Relaxed crystal structures

Ba2LaTaO6 (P21/c), relaxed in r2SCAN:
{"group": "P2_1/n", "cell": {"a": 6.164, "b": 6.097, "c": 8.616, "beta": 89.35}, "sites": [["Ba", "4e", 0.5065, 0.0069, 0.752], ["La", "2a", 0, 0, 0], ["Ta", "2d", 0, 0, 0.5], ["O", "4e", 0.9292, 0.0046, 0.2737], ["O", "4e", 0.2663, 0.7219, 0.0387], ["O", "4e", 0.2839, 0.2603, 0.0391]]}

Ra2LaTaO6 (R-3), relaxed in r2SCAN:
{"group": "R-3", "cell": {"a": 6.201, "c": 15.098}, "sites": [["Ra", "6c", 0, 0, 0.2505], ["La", "3a", 0, 0, 0], ["Ta", "3b", 0, 0, 0.5], ["O", "18f", 0.2151, 0.3641, 0.0902]]}

LaCe2YO6 (P3m1), relaxed in r2SCAN:
{"group": "P3m1", "cell": {"a": 3.837, "c": 12.054}, "sites": [["Ce", "1b", "1/3", "2/3", 0.124], ["Ce", "1c", "2/3", "1/3", 0.3826], ["Y", "1b", "1/3", "2/3", 0.6217], ["La", "1c", "2/3", "1/3", 0.8701], ["O", "1a", 0, 0, -0.0073], ["O", "1a", 0, 0, 0.5001], ["O", "1b", "1/3", "2/3", 0.323], ["O", "1c", "2/3", "1/3", 0.1756], ["O", "1b", "1/3", "2/3", 0.8074], ["O", "1c", "2/3", "1/3", 0.6619]]}

Sr2LaTaO6 (P21), relaxed in r2SCAN:
{"group": "P2_1", "cell": {"a": 5.809, "b": 6.098, "c": 8.453, "beta": 90.1}, "sites": [["Sr", "2a", 0.7473, 0, 0.7576], ["Ta", "2a", 0.7557, -0.0028, 0.2504], ["La", "2a", 0.264, 0.0535, 0.4945], ["Sr", "2a", 0.2366, 0.9497, 0.0069], ["O", "2a", 0.6432, 0.0568, 0.037], ["O", "2a", 0.8721, 0.9394, 0.4789], ["O", "2a", 0.9582, 0.6604, 0.7829], ["O", "2a", 0.5237, 0.3218, 0.6852], ["O", "2a", 0.0923, 0.2198, 0.8121], ["O", "2a", 0.4183, 0.7659, 0.6681]]}

Sr2LaTaO6 (Pc), relaxed in r2SCAN:
{"group": "Pn", "cell": {"a": 5.819, "b": 6.118, "c": 8.412, "beta": 90.22}, "sites": [["Sr", "2a", 0, 0.7446, 0], ["Ta", "2a", 0.0006, 0.7483, 0.5014], ["La", "2a", 0.5143, 0.8048, 0.7412], ["Sr", "2a", 0.4858, 0.7007, 0.2537], ["O", "2a", 0.8956, 0.8117, 0.2814], ["O", "2a", 0.1279, 0.692, 0.7227], ["O", "2a", 0.2177, 0.4203, 0.0592], ["O", "2a", 0.7803, 0.0787, 0.9601], ["O", "2a", 0.3237, 0.9903, 0.0775], ["O", "2a", 0.6509, 0.5326, 0.9296]]}

Sr2LaTaO6 (P-1), relaxed in r2SCAN:
{"group": "P-1", "cell": {"a": 5.827, "b": 6.107, "c": 8.41, "alpha": 90.65, "beta": 90.06, "gamma": 89.99}, "sites": [["Sr", "1a", 0, 0, 0], ["Sr", "1h", 0.5, 0.5, 0.5], ["Ta", "1b", 0, 0, 0.5], ["Ta", "1e", 0.5, 0.5, 0], ["La", "2i", 0.5183, 0.0549, 0.7464], ["Sr", "2i", 0.9864, 0.5512, 0.7583], ["O", "2i", 0.8725, 0.0521, 0.2809], ["O", "2i", 0.61, 0.567, 0.2209], ["O", "2i", 0.2243, 0.6758, 0.0494], ["O", "2i", 0.2802, 0.1719, 0.4464], ["O", "2i", 0.3412, 0.2216, 0.072], ["O", "2i", 0.1743, 0.7386, 0.421]]}

LaGaHf2O6 (Pmc21), relaxed in r2SCAN:
{"group": "Pmc2_1", "cell": {"a": 8.239, "b": 5.764, "c": 5.744}, "sites": [["Hf", "4c", 0.245, 0.7481, 0], ["La", "2b", 0.5, 0.2469, 0.024], ["Ga", "2a", 0, 0.2126, 1.0651], ["O", "2a", 0, 0.7366, -0.0596], ["O", "2b", 0.5, 0.8216, 0.9713], ["O", "4c", 0.2475, 0.9564, 0.6929], ["O", "4c", 0.3094, 0.5217, 0.2607]]}

Sr2LaTaO6 (P21), relaxed in SCAN:
{"group": "P2_1", "cell": {"a": 5.789, "b": 6.084, "c": 8.42, "beta": 90.11}, "sites": [["Sr", "2a", 0.7461, 0, 0.7574], ["Ta", "2a", 0.7546, -0.0021, 0.2494], ["La", "2a", 0.2623, 0.0524, 0.4946], ["Sr", "2a", 0.2342, 0.9475, 0.0064], ["O", "2a", 0.6409, 0.0563, 0.0367], ["O", "2a", 0.8725, 0.94, 0.4792], ["O", "2a", 0.9607, 0.6625, 0.7849], ["O", "2a", 0.5255, 0.3241, 0.6855], ["O", "2a", 0.0917, 0.2215, 0.8123], ["O", "2a", 0.4176, 0.7673, 0.6686]]}

Sr2LaTaO6 (P1), relaxed in r2SCAN:
{"group": "P1", "cell": {"a": 5.846, "b": 6.091, "c": 8.434, "alpha": 90.24, "beta": 89.83, "gamma": 90.09}, "sites": [["La", "1a", 0, 0, 0], ["Sr", "1a", 0.5035, 0.5079, 0.4915], ["Ta", "1a", 0.0039, 0.0015, 0.4974], ["Ta", "1a", 0.4993, 0.5039, -0.0038], ["La", "1a", 0.5156, 0.0627, 0.7337], ["Sr", "1a", 0.4878, 0.9535, 0.2562], ["Sr", "1a", 0.9886, 0.549, 0.7425], ["Sr", "1a", 0.0168, 0.4549, 0.2479], ["O", "1a", 0.903, 0.0501, 0.2751], ["O", "1a", 0.1167, 0.9593, 0.7276], ["O", "1a", 0.2216, 0.6807, 0.0444], ["O", "1a", 0.7693, 0.3121, 0.9409], ["O", "1a", 0.3247, 0.2308, 0.0617], ["O", "1a", 0.6687, 0.7798, 0.9231], ["O", "1a", 0.614, 0.5567, 0.2116], ["O", "1a", 0.3961, 0.4461, 0.7731], ["O", "1a", 0.2858, 0.1712, 0.4622], ["O", "1a", 0.7212, 0.8324, 0.5542], ["O", "1a", 0.1618, 0.7266, 0.4391], ["O", "1a", 0.822, 0.2646, 0.567]]}
